Relaxed structures from a DFT study of Hf in place of Zr at the 180° domain wall on (010) in polar orthorhombic (Pca21) Hf0.5Zr0.5O2

They can include metastable forms and reference structures, such as a clean host or a free molecule. Learned potentials proposed many of the starting structures, and made any amorphous part.

The defect with the wall at one place (Hf29O112Zr27), relaxed in r2SCAN+rVV10:
168
Lattice="5.0629 5.2509 0 -5.0629 5.2509 0 0.001 0.0001 35.2089" pbc="T T T"
O -1.266 1.371 0.222
O -3.814 6.504 0.225
O 1.249 6.504 0.225
O -1.266 6.622 0.222
Hf 0.026 2.803 1.156
Zr -2.507 5.073 1.163
Zr 2.556 5.073 1.163
Hf 0.026 8.054 1.157
O 1.904 3.269 2.108
O -0.618 4.557 2.136
O 1.904 8.52 2.108
O -0.619 9.808 2.136
O -0.608 1.931 2.882
O -3.152 5.898 2.907
O 1.911 5.898 2.907
O -0.608 7.181 2.882
Hf 0.044 0.172 3.861
Hf 0.044 5.422 3.86
Zr -2.487 7.704 3.854
Zr 2.576 7.703 3.854
O -1.214 3.861 4.816
O -3.76 4.01 4.814
O 1.303 4.01 4.814
O -1.214 9.112 4.816
O 1.303 1.385 5.235
O -1.214 6.486 5.233
O 3.849 6.486 5.233
O 1.303 6.636 5.235
Hf 0.045 2.798 6.189
Zr -2.487 5.079 6.196
Zr 2.576 5.079 6.197
Hf 0.045 8.049 6.189
O -3.152 3.274 7.142
O 1.911 3.274 7.142
O -0.609 4.557 7.167
O -0.608 9.808 7.167
O -0.62 1.933 7.913
O -3.161 5.896 7.941
O 1.902 5.896 7.941
O -0.62 7.184 7.912
Hf 0.024 0.179 8.893
Hf 0.024 5.43 8.893
Zr -2.509 7.7 8.888
Zr 2.554 7.701 8.888
O 1.246 3.881 9.825
O -1.269 3.999 9.827
O 3.794 3.999 9.827
O 1.246 9.132 9.825
O 1.275 1.373 10.271
O -1.24 6.507 10.273
O 3.823 6.507 10.273
O 1.275 6.624 10.271
Hf -0.018 2.804 11.205
Zr -2.547 5.076 11.211
Zr 2.515 5.076 11.211
Hf -0.017 8.055 11.205
O -1.894 3.272 12.159
O 0.629 4.558 12.187
O -1.894 8.523 12.159
O 0.629 9.808 12.188
O 0.616 1.931 12.929
O 0.616 7.182 12.929
O -1.903 5.901 12.954
O 3.16 5.901 12.954
Hf -0.041 0.172 13.909
Hf -0.041 5.423 13.909
Zr -2.572 7.707 13.902
Zr 2.491 7.707 13.902
O 1.217 3.857 14.873
O -1.3 4.018 14.871
O 3.763 4.018 14.871
O 1.217 9.108 14.873
O -1.298 1.395 15.281
O -3.845 6.48 15.278
O 1.218 6.48 15.278
O -1.298 6.646 15.281
Hf -0.037 2.794 16.243
Hf -0.036 8.045 16.243
Zr -2.569 5.084 16.25
Zr 2.494 5.085 16.25
O -1.874 3.292 17.219
O 0.646 4.537 17.246
O -1.873 8.544 17.22
O 0.646 9.788 17.247
O 0.644 1.911 17.943
O 0.644 7.163 17.943
O -1.877 5.917 17.97
O 3.186 5.917 17.97
Hf -0.041 0.167 18.946
Hf -0.04 5.418 18.945
Zr -2.572 7.71 18.937
Zr 2.49 7.711 18.94
O 1.214 3.847 19.916
O -1.302 4.025 19.915
O 3.76 4.025 19.918
O 1.213 9.1 19.918
O -1.301 1.4 20.314
O -3.848 6.473 20.311
O 1.215 6.474 20.311
O -1.302 6.651 20.314
Hf -0.036 2.791 21.284
Zr -2.57 5.087 21.29
Zr 2.491 5.083 21.292
Hf -0.043 8.044 21.286
O -1.868 3.298 22.263
O 0.642 4.541 22.28
O -1.876 8.545 22.272
O 0.649 9.788 22.286
O 0.663 1.915 22.981
O -1.876 5.928 23.009
O 3.198 5.924 23.003
O 0.655 7.162 22.978
Hf -0.036 0.166 23.981
Hf -0.037 5.42 23.98
Hf -2.571 7.702 23.979
Zr 2.496 7.71 23.975
O 1.226 3.843 24.942
O 3.762 4.014 24.939
O -1.295 4.024 24.952
O 1.22 9.101 24.951
O -1.294 1.395 25.35
O -3.837 6.478 25.342
O 1.22 6.472 25.347
O -1.299 6.654 25.343
Hf -0.031 2.792 26.314
Zr -2.566 5.084 26.325
Zr 2.498 5.08 26.321
Hf -0.035 8.041 26.315
O -1.87 3.29 27.292
O 0.65 4.536 27.314
O -1.87 8.541 27.291
O 0.647 9.789 27.314
O 0.652 1.91 28.014
O -1.868 5.916 28.041
O 3.193 5.915 28.04
O 0.65 7.161 28.015
Hf -0.032 0.167 29.017
Hf -0.03 5.417 29.017
Zr -2.563 7.707 29.011
Zr 2.5 7.707 29.009
O 1.223 3.852 29.98
O -1.293 4.017 29.979
O 3.77 4.017 29.979
O 1.223 9.103 29.98
O -1.293 1.389 30.388
O -3.84 6.48 30.386
O 1.223 6.48 30.386
O -1.293 6.64 30.389
Hf -0.036 2.795 31.351
Zr -2.567 5.079 31.357
Zr 2.496 5.079 31.358
Hf -0.035 8.046 31.35
O -1.899 3.273 32.304
O 0.621 4.554 32.329
O -1.899 8.524 32.305
O 0.621 9.805 32.329
O 0.633 1.929 33.071
O -1.889 5.896 33.099
O 3.175 5.896 33.099
O 0.633 7.18 33.071
Zr -2.543 7.699 34.047
Zr 2.52 7.699 34.048
Hf -0.013 0.177 34.053
Hf -0.014 5.428 34.054
O -1.237 3.879 34.985
O -3.784 3.996 34.988
O 1.279 3.996 34.988
O -1.237 9.13 34.985

The defect with the wall at one place (Hf29O112Zr27), relaxed in r2SCAN+rVV10:
168
Lattice="5.0629 5.2509 0 -5.0629 5.2509 0 0.001 0.0001 35.2089" pbc="T T T"
O -1.212 1.372 0.22
O -3.76 6.506 0.223
O 1.303 6.506 0.223
O -1.212 6.623 0.22
Hf 0.08 2.803 1.155
Zr -2.453 5.074 1.161
Zr 2.61 5.074 1.161
Hf 0.08 8.054 1.155
O -3.107 3.271 2.109
O 1.956 3.271 2.109
O -0.566 4.556 2.137
O -0.566 9.807 2.137
O -0.553 1.93 2.878
O -3.097 5.9 2.904
O 1.966 5.9 2.903
O -0.553 7.181 2.878
Hf 0.103 0.171 3.859
Hf 0.103 5.422 3.859
Zr -2.428 7.706 3.852
Zr 2.635 7.705 3.852
O -1.154 3.856 4.822
O -3.701 4.016 4.82
O 1.362 4.016 4.82
O -1.154 9.107 4.822
O -1.155 1.228 5.227
O -1.155 6.479 5.227
O -3.702 6.644 5.23
O 1.361 6.644 5.23
Hf 0.099 2.793 6.192
Zr -2.432 5.083 6.2
Zr 2.632 5.083 6.2
Hf 0.1 8.044 6.193
O -3.125 3.291 7.168
O 1.937 3.292 7.168
O -0.583 4.536 7.195
O -0.583 9.787 7.195
O -0.582 1.911 7.891
O -3.124 5.917 7.918
O 1.939 5.916 7.919
O -0.582 7.161 7.891
Hf 0.102 0.167 8.895
Hf 0.103 5.417 8.894
Zr -2.428 7.709 8.886
Zr 2.635 7.71 8.889
O -1.15 3.848 9.867
O -3.698 4.024 9.863
O 1.366 4.024 9.866
O -1.151 9.098 9.864
O -1.152 1.223 10.26
O -1.152 6.473 10.259
O -3.698 6.65 10.262
O 1.364 6.651 10.262
Hf 0.106 2.793 11.235
Zr -2.43 5.087 11.239
Zr 2.635 5.082 11.241
Hf 0.1 8.042 11.233
O -3.131 3.298 12.211
O 1.941 3.295 12.219
O -0.586 4.537 12.233
O -0.579 9.793 12.229
O -0.592 1.911 12.927
O -0.602 7.166 12.928
O -3.125 5.929 12.957
O 1.926 5.925 12.95
Hf 0.1 0.168 13.928
Hf 0.098 5.416 13.93
Hf -2.429 7.703 13.928
Zr 2.629 7.71 13.923
O -1.157 3.85 14.899
O -3.705 4.025 14.9
O 1.364 4.015 14.887
O -1.163 9.094 14.89
O -1.156 1.221 15.295
O -1.162 6.479 15.29
O 1.357 6.646 15.299
O -3.7 6.655 15.291
Hf 0.098 2.79 16.264
Zr -2.433 5.084 16.273
Zr 2.628 5.08 16.269
Hf 0.095 8.043 16.264
O -3.128 3.29 17.24
O 1.935 3.29 17.239
O -0.583 4.539 17.263
O -0.586 9.788 17.262
O -0.586 1.911 17.964
O -3.131 5.916 17.989
O 1.934 5.915 17.99
O -0.588 7.161 17.963
Hf 0.094 0.167 18.966
Hf 0.096 5.418 18.966
Zr -2.437 7.708 18.96
Zr 2.627 7.707 18.959
O -1.159 3.853 19.929
O -3.706 4.018 19.927
O 1.357 4.018 19.928
O -1.16 9.104 19.929
O -1.159 1.23 20.335
O -1.159 6.481 20.335
O -3.706 6.64 20.337
O 1.357 6.641 20.337
Hf 0.099 2.796 21.3
Zr -2.432 5.079 21.306
Zr 2.631 5.079 21.307
Hf 0.099 8.047 21.3
O -3.101 3.273 22.254
O 1.962 3.273 22.254
O -0.557 4.555 22.278
O -0.557 9.806 22.279
O -0.57 1.93 23.02
O -3.11 5.896 23.048
O 1.953 5.896 23.049
O -0.569 7.181 23.02
Hf 0.077 0.177 24.003
Hf 0.077 5.428 24.003
Zr -2.456 7.699 23.997
Zr 2.607 7.699 23.997
O 1.301 3.879 24.934
O -1.215 3.997 24.937
O 3.848 3.997 24.937
O 1.301 9.13 24.934
O -1.186 1.254 25.383
O -1.186 6.505 25.383
O -3.734 6.623 25.38
O 1.329 6.623 25.38
Hf 0.037 2.803 26.315
Zr -2.493 5.073 26.322
Zr 2.57 5.073 26.322
Hf 0.037 8.054 26.316
O -1.841 3.269 27.267
O -4.382 4.557 27.295
O 0.681 4.557 27.295
O -1.841 8.52 27.267
O 0.671 1.93 28.04
O 0.671 7.181 28.04
O -1.848 5.898 28.066
O 3.215 5.898 28.065
Hf 0.019 0.171 29.019
Hf 0.019 5.422 29.019
Zr -2.513 7.703 29.013
Zr 2.55 7.703 29.013
O 1.277 3.86 29.975
O -1.24 4.01 29.973
O 3.823 4.01 29.973
O 1.277 9.111 29.975
O -1.239 1.384 30.394
O -3.786 6.486 30.392
O 1.277 6.486 30.391
O -1.239 6.635 30.394
Hf 0.019 2.797 31.349
Hf 0.019 8.048 31.349
Zr -2.512 5.078 31.355
Zr 2.551 5.078 31.355
O -1.847 3.273 32.301
O -4.391 4.556 32.326
O 0.672 4.556 32.326
O -1.847 8.524 32.301
O 0.684 1.932 33.072
O -1.838 5.895 33.1
O 3.225 5.895 33.1
O 0.684 7.183 33.072
Zr -2.49 7.699 34.047
Zr 2.573 7.7 34.047
Hf 0.04 0.178 34.052
Hf 0.04 5.429 34.052
O -1.183 3.88 34.983
O -3.73 3.998 34.986
O 1.333 3.998 34.986
O -1.183 9.131 34.983

The defect with the wall at one place (Hf29O112Zr27), relaxed in r2SCAN+rVV10:
168
Lattice="5.0629 5.2509 0 -5.0629 5.2509 0 0.001 0.0001 35.2089" pbc="T T T"
O -1.269 1.371 0.223
O -3.816 6.504 0.226
O 1.247 6.504 0.226
O -1.269 6.622 0.223
Hf 0.024 2.803 1.157
Zr -2.51 5.073 1.164
Zr 2.553 5.073 1.163
Hf 0.024 8.054 1.157
O 1.902 3.269 2.11
O -0.621 4.557 2.137
O 1.902 8.52 2.109
O -0.621 9.808 2.137
O -0.609 1.931 2.883
O -3.154 5.899 2.908
O 1.909 5.899 2.908
O -0.61 7.182 2.883
Hf 0.042 0.172 3.861
Hf 0.042 5.423 3.861
Zr -2.489 7.704 3.855
Zr 2.574 7.704 3.854
O -1.216 3.861 4.818
O -3.762 4.011 4.815
O 1.301 4.011 4.815
O -1.216 9.112 4.817
O 1.301 1.385 5.237
O -1.216 6.486 5.234
O 3.847 6.487 5.234
O 1.301 6.636 5.236
Hf 0.043 2.798 6.19
Zr -2.49 5.079 6.197
Zr 2.574 5.079 6.198
Hf 0.043 8.049 6.19
O -3.154 3.274 7.144
O 1.909 3.274 7.144
O -0.611 4.557 7.169
O -0.611 9.808 7.168
O -0.621 1.933 7.914
O -3.163 5.897 7.942
O 1.9 5.897 7.942
O -0.621 7.184 7.914
Hf 0.022 0.18 8.894
Hf 0.022 5.43 8.894
Zr -2.51 7.701 8.889
Zr 2.553 7.701 8.889
O 1.246 3.881 9.827
O -1.27 3.999 9.829
O 3.793 4 9.829
O 1.246 9.132 9.826
O 1.274 1.373 10.272
O -1.241 6.508 10.275
O 3.822 6.508 10.275
O 1.274 6.624 10.273
Hf -0.018 2.804 11.208
Zr -2.548 5.076 11.213
Zr 2.515 5.077 11.214
Hf -0.017 8.055 11.207
O -1.893 3.272 12.162
O 0.629 4.557 12.19
O -1.892 8.524 12.162
O 0.629 9.808 12.19
O 0.616 1.929 12.931
O 0.616 7.181 12.932
O -1.903 5.901 12.956
O 3.159 5.9 12.957
Hf -0.042 0.171 13.912
Hf -0.041 5.422 13.911
Zr -2.572 7.706 13.903
Zr 2.49 7.707 13.905
O 1.217 3.854 14.875
O -1.3 4.018 14.873
O 3.762 4.017 14.876
O 1.216 9.107 14.877
O -1.298 1.395 15.284
O -3.845 6.478 15.28
O 1.218 6.479 15.28
O -1.299 6.646 15.284
Hf -0.033 2.792 16.246
Hf -0.04 8.045 16.248
Zr -2.568 5.085 16.253
Zr 2.493 5.082 16.254
O -1.869 3.296 17.223
O 0.64 4.542 17.241
O -1.878 8.544 17.233
O 0.646 9.789 17.246
O 0.661 1.917 17.946
O 0.651 7.163 17.944
O -1.88 5.925 17.974
O 3.194 5.921 17.968
Hf -0.036 0.165 18.944
Hf -0.038 5.419 18.942
Hf -2.572 7.702 18.941
Zr 2.496 7.709 18.938
O 1.226 3.842 19.905
O -1.295 4.023 19.914
O 3.762 4.014 19.903
O 1.22 9.1 19.914
O -1.295 1.395 20.313
O -3.838 6.477 20.305
O 1.219 6.471 20.31
O -1.301 6.655 20.306
Hf -0.031 2.792 21.278
Zr -2.566 5.083 21.287
Zr 2.498 5.08 21.284
Hf -0.034 8.04 21.277
O -1.867 3.292 22.256
O 0.652 4.533 22.279
O -1.867 8.543 22.257
O 0.65 9.786 22.28
O 0.653 1.907 22.975
O -1.868 5.916 23.002
O 3.193 5.916 23.002
O 0.65 7.16 22.977
Hf -0.035 0.165 23.979
Hf -0.034 5.415 23.979
Zr -2.566 7.708 23.973
Zr 2.497 7.707 23.972
O 1.22 3.847 24.949
O -1.296 4.022 24.948
O 3.766 4.022 24.949
O 1.22 9.098 24.949
O -1.296 1.396 25.347
O -3.843 6.472 25.346
O 1.22 6.472 25.346
O -1.296 6.646 25.347
Hf -0.035 2.79 26.316
Zr -2.567 5.082 26.323
Zr 2.496 5.082 26.324
Hf -0.034 8.041 26.316
O -1.872 3.288 27.292
O 0.649 4.535 27.318
O -1.872 8.539 27.292
O 0.649 9.786 27.318
O 0.65 1.909 28.015
O -1.87 5.915 28.042
O 3.194 5.915 28.042
O 0.651 7.16 28.015
Hf -0.032 0.166 29.018
Hf -0.032 5.417 29.018
Zr -2.565 7.706 29.011
Zr 2.498 7.707 29.011
O 1.222 3.851 29.982
O -1.295 4.017 29.98
O 3.768 4.017 29.98
O 1.222 9.102 29.982
O -1.295 1.389 30.389
O -3.842 6.48 30.388
O 1.221 6.48 30.387
O -1.295 6.64 30.389
Hf -0.038 2.795 31.351
Zr -2.569 5.079 31.358
Zr 2.494 5.079 31.358
Hf -0.038 8.046 31.352
O -1.901 3.273 32.306
O 0.618 4.554 32.331
O -1.901 8.524 32.306
O 0.619 9.805 32.331
O 0.631 1.93 33.072
O -1.891 5.896 33.1
O 3.172 5.896 33.1
O 0.631 7.18 33.072
Zr -2.546 7.698 34.048
Zr 2.517 7.699 34.048
Hf -0.016 0.177 34.054
Hf -0.016 5.428 34.055
O -1.239 3.879 34.986
O -3.787 3.997 34.989
O 1.276 3.997 34.989
O -1.239 9.13 34.986

The defect with the wall at one place (Hf29O112Zr27), relaxed in r2SCAN+rVV10:
168
Lattice="5.0629 5.2509 0 -5.0629 5.2509 0 0.001 0.0001 35.2089" pbc="T T T"
O -1.269 1.37 0.223
O -3.816 6.504 0.226
O 1.247 6.504 0.226
O -1.269 6.621 0.223
Hf 0.024 2.801 1.158
Zr -2.51 5.072 1.164
Zr 2.553 5.072 1.164
Hf 0.024 8.052 1.158
O 1.899 3.269 2.112
O -0.623 4.554 2.14
O 1.899 8.52 2.112
O -0.623 9.805 2.14
O -0.61 1.928 2.882
O -3.155 5.898 2.907
O 1.908 5.898 2.907
O -0.61 7.179 2.882
Hf 0.045 0.17 3.862
Hf 0.045 5.42 3.861
Zr -2.486 7.704 3.855
Zr 2.577 7.704 3.855
O -1.213 3.855 4.825
O -3.759 4.015 4.823
O 1.304 4.014 4.823
O -1.213 9.106 4.825
O 1.303 1.391 5.233
O -1.213 6.478 5.231
O 3.849 6.478 5.231
O 1.303 6.643 5.233
Hf 0.042 2.792 6.195
Zr -2.49 5.082 6.202
Zr 2.573 5.082 6.202
Hf 0.042 8.043 6.195
O 1.883 3.289 7.168
O -0.639 4.538 7.195
O 1.883 8.54 7.169
O -0.638 9.789 7.195
O -0.638 1.912 7.897
O -3.182 5.915 7.924
O 1.881 5.915 7.924
O -0.638 7.163 7.897
Hf 0.041 0.168 8.898
Hf 0.04 5.419 8.898
Zr -2.49 7.708 8.891
Zr 2.574 7.708 8.891
O -1.214 3.854 9.862
O -3.76 4.019 9.859
O 1.303 4.019 9.859
O -1.214 9.106 9.862
O 1.303 1.391 10.27
O -1.213 6.482 10.268
O 3.85 6.482 10.268
O 1.303 6.642 10.27
Hf 0.045 2.797 11.232
Zr -2.487 5.081 11.239
Zr 2.576 5.081 11.239
Hf 0.045 8.048 11.231
O -3.155 3.276 12.187
O 1.908 3.275 12.185
O -0.611 4.557 12.211
O -0.613 9.807 12.212
O -0.624 1.933 12.953
O -3.166 5.898 12.981
O 1.898 5.898 12.982
O -0.624 7.183 12.953
Hf 0.021 0.18 13.936
Hf 0.023 5.431 13.935
Zr -2.51 7.702 13.928
Zr 2.553 7.703 13.931
O 1.245 3.882 14.867
O -1.27 4.001 14.87
O 3.792 4 14.874
O 1.245 9.134 14.869
O 1.275 1.374 15.312
O -1.242 6.51 15.316
O 3.822 6.509 15.317
O 1.274 6.627 15.313
Hf -0.014 2.805 16.248
Hf -0.021 8.057 16.25
Zr -2.547 5.079 16.255
Zr 2.514 5.076 16.256
O -1.888 3.278 17.204
O 0.623 4.564 17.224
O -1.896 8.527 17.214
O 0.628 9.811 17.228
O 0.634 1.937 17.972
O -1.906 5.91 17.998
O 3.167 5.907 17.993
O 0.623 7.183 17.97
Hf -0.038 0.171 18.948
Hf -0.04 5.425 18.947
Hf -2.574 7.7 18.945
Zr 2.496 7.707 18.942
O 1.227 3.851 19.901
O -1.293 4.017 19.91
O 3.764 4.008 19.899
O 1.221 9.109 19.91
O -1.292 1.391 20.321
O -3.836 6.483 20.312
O 1.222 6.477 20.317
O -1.298 6.651 20.313
Hf -0.029 2.794 21.278
Zr -2.564 5.083 21.287
Zr 2.5 5.079 21.283
Hf -0.033 8.043 21.277
O -1.869 3.291 22.255
O 0.649 4.536 22.278
O -1.869 8.543 22.255
O 0.648 9.789 22.278
O 0.649 1.911 22.978
O -1.872 5.915 23.004
O 3.189 5.914 23.005
O 0.647 7.163 22.98
Hf -0.036 0.166 23.979
Hf -0.034 5.417 23.979
Zr -2.566 7.708 23.974
Zr 2.497 7.707 23.972
O 1.22 3.848 24.949
O -1.297 4.021 24.948
O 3.766 4.021 24.949
O 1.22 9.099 24.949
O -1.296 1.396 25.348
O -3.843 6.473 25.346
O 1.22 6.473 25.346
O -1.296 6.646 25.348
Hf -0.035 2.791 26.316
Zr -2.567 5.082 26.324
Zr 2.496 5.082 26.324
Hf -0.034 8.042 26.317
O -1.872 3.288 27.292
O 0.648 4.535 27.318
O -1.872 8.539 27.292
O 0.648 9.786 27.318
O 0.65 1.909 28.016
O -1.87 5.915 28.042
O 3.193 5.915 28.042
O 0.65 7.16 28.015
Hf -0.033 0.166 29.018
Hf -0.033 5.417 29.018
Zr -2.565 7.706 29.011
Zr 2.498 7.706 29.011
O 1.221 3.851 29.983
O -1.295 4.017 29.98
O 3.768 4.017 29.98
O 1.221 9.102 29.982
O -1.295 1.388 30.39
O -3.842 6.479 30.388
O 1.221 6.479 30.388
O -1.295 6.639 30.39
Hf -0.038 2.795 31.352
Zr -2.569 5.078 31.358
Zr 2.494 5.078 31.358
Hf -0.038 8.046 31.352
O -1.901 3.272 32.306
O 0.618 4.554 32.331
O -1.901 8.523 32.306
O 0.618 9.805 32.331
O 0.631 1.929 33.072
O -1.891 5.895 33.1
O 3.172 5.895 33.1
O 0.631 7.18 33.072
Zr -2.546 7.698 34.049
Zr 2.517 7.698 34.049
Hf -0.016 0.176 34.055
Hf -0.016 5.427 34.055
O -1.239 3.878 34.987
O -3.787 3.996 34.99
O 1.276 3.996 34.99
O -1.239 9.129 34.987

The defect with the wall at one place (Hf29O112Zr27), relaxed in r2SCAN+rVV10:
168
Lattice="5.0629 5.2509 0 -5.0629 5.2509 0 0.001 0.0001 35.2089" pbc="T T T"
O -1.215 1.371 0.219
O -3.762 6.505 0.222
O 1.301 6.505 0.222
O -1.215 6.622 0.219
Hf 0.078 2.803 1.154
Zr -2.455 5.074 1.16
Zr 2.608 5.074 1.16
Hf 0.078 8.054 1.154
O -3.11 3.271 2.108
O 1.953 3.271 2.108
O -0.569 4.555 2.136
O -0.569 9.806 2.136
O -0.556 1.929 2.877
O -3.1 5.899 2.902
O 1.963 5.9 2.902
O -0.556 7.18 2.877
Hf 0.101 0.17 3.857
Hf 0.101 5.421 3.857
Zr -2.43 7.705 3.851
Zr 2.632 7.705 3.851
O -1.157 3.855 4.821
O -3.704 4.016 4.819
O 1.359 4.016 4.819
O -1.157 9.106 4.821
O -1.158 1.227 5.226
O -1.158 6.478 5.226
O -3.704 6.644 5.229
O 1.359 6.644 5.228
Hf 0.097 2.793 6.191
Zr -2.434 5.082 6.198
Zr 2.629 5.082 6.198
Hf 0.097 8.043 6.191
O -3.128 3.291 7.167
O 1.935 3.291 7.167
O -0.586 4.536 7.193
O -0.586 9.787 7.193
O -0.585 1.911 7.89
O -3.127 5.916 7.917
O 1.936 5.916 7.917
O -0.584 7.162 7.891
Hf 0.099 0.167 8.893
Hf 0.099 5.417 8.893
Zr -2.431 7.709 8.886
Zr 2.632 7.709 8.886
O -1.155 3.849 9.864
O -3.701 4.023 9.861
O 1.362 4.023 9.862
O -1.155 9.1 9.864
O -1.155 1.223 10.259
O -1.155 6.474 10.259
O -3.701 6.649 10.261
O 1.362 6.649 10.261
Hf 0.1 2.792 11.231
Zr -2.431 5.084 11.238
Zr 2.632 5.084 11.238
Hf 0.101 8.043 11.231
O -3.125 3.29 12.206
O 1.937 3.291 12.206
O -0.583 4.537 12.233
O -0.583 9.788 12.232
O -0.585 1.911 12.93
O -0.585 7.161 12.929
O -3.129 5.917 12.956
O 1.935 5.916 12.957
Hf 0.097 0.168 13.933
Hf 0.098 5.418 13.933
Zr -2.433 7.708 13.925
Zr 2.63 7.71 13.928
O -1.156 3.853 14.899
O -3.703 4.019 14.894
O 1.361 4.019 14.897
O -1.157 9.103 14.896
O -1.156 1.231 15.303
O -1.156 6.481 15.301
O -3.702 6.642 15.304
O 1.36 6.643 15.305
Hf 0.106 2.797 16.269
Zr -2.431 5.083 16.274
Zr 2.634 5.079 16.275
Hf 0.1 8.047 16.267
O -3.101 3.279 17.222
O 1.97 3.278 17.23
O -0.555 4.558 17.244
O -0.547 9.814 17.238
O -0.572 1.933 17.986
O -3.105 5.909 18.017
O 1.948 5.904 18.012
O -0.582 7.189 17.988
Hf 0.079 0.179 18.965
Hf 0.076 5.43 18.966
Hf -2.452 7.697 18.966
Zr 2.607 7.701 18.961
O 1.304 3.874 19.89
O -1.215 4.001 19.902
O 3.841 3.99 19.887
O 1.299 9.133 19.898
O -1.186 1.251 20.346
O -1.193 6.512 20.341
O -3.731 6.63 20.338
O 1.327 6.623 20.344
Hf 0.038 2.803 21.274
Zr -2.495 5.076 21.283
Zr 2.568 5.072 21.28
Hf 0.035 8.055 21.275
O -1.842 3.271 22.229
O -1.84 8.523 22.229
O -4.384 4.559 22.255
O 0.681 4.557 22.254
O 0.67 1.931 22.999
O -1.85 5.9 23.024
O 3.211 5.899 23.024
O 0.667 7.182 23
Hf 0.012 0.172 23.979
Hf 0.014 5.422 23.978
Zr -2.517 7.706 23.973
Zr 2.545 7.705 23.971
O 1.272 3.857 24.941
O -1.244 4.016 24.94
O 3.818 4.016 24.94
O 1.271 9.108 24.941
O -3.79 6.48 25.348
O 1.273 6.479 25.348
O -1.243 1.392 25.35
O -1.243 6.643 25.351
Hf 0.018 2.793 26.312
Zr -2.514 5.082 26.319
Zr 2.549 5.083 26.319
Hf 0.019 8.044 26.312
O -1.822 3.289 27.286
O -4.365 4.538 27.312
O 0.698 4.538 27.312
O -1.822 8.54 27.286
O 0.698 1.912 28.014
O -1.822 5.915 28.04
O 3.241 5.915 28.04
O 0.698 7.163 28.014
Hf 0.018 0.168 29.015
Hf 0.019 5.419 29.015
Zr -2.513 7.708 29.008
Zr 2.55 7.708 29.008
O 1.273 3.853 29.978
O -1.243 4.018 29.976
O 3.82 4.018 29.976
O 1.273 9.104 29.978
O -1.243 1.39 30.386
O -3.79 6.481 30.384
O 1.273 6.481 30.384
O -1.243 6.641 30.386
Hf 0.015 2.796 31.348
Hf 0.015 8.047 31.348
Zr -2.517 5.08 31.355
Zr 2.546 5.079 31.355
O -1.847 3.274 32.302
O -4.391 4.555 32.327
O 0.672 4.555 32.327
O -1.847 8.525 32.302
O 0.685 1.93 33.069
O -1.838 5.896 33.097
O 3.225 5.896 33.096
O 0.685 7.181 33.069
Zr -2.492 7.699 34.045
Zr 2.571 7.699 34.045
Hf 0.038 0.177 34.051
Hf 0.038 5.428 34.051
O -1.185 3.879 34.983
O -3.732 3.997 34.986
O 1.331 3.997 34.986
O -1.185 9.13 34.983
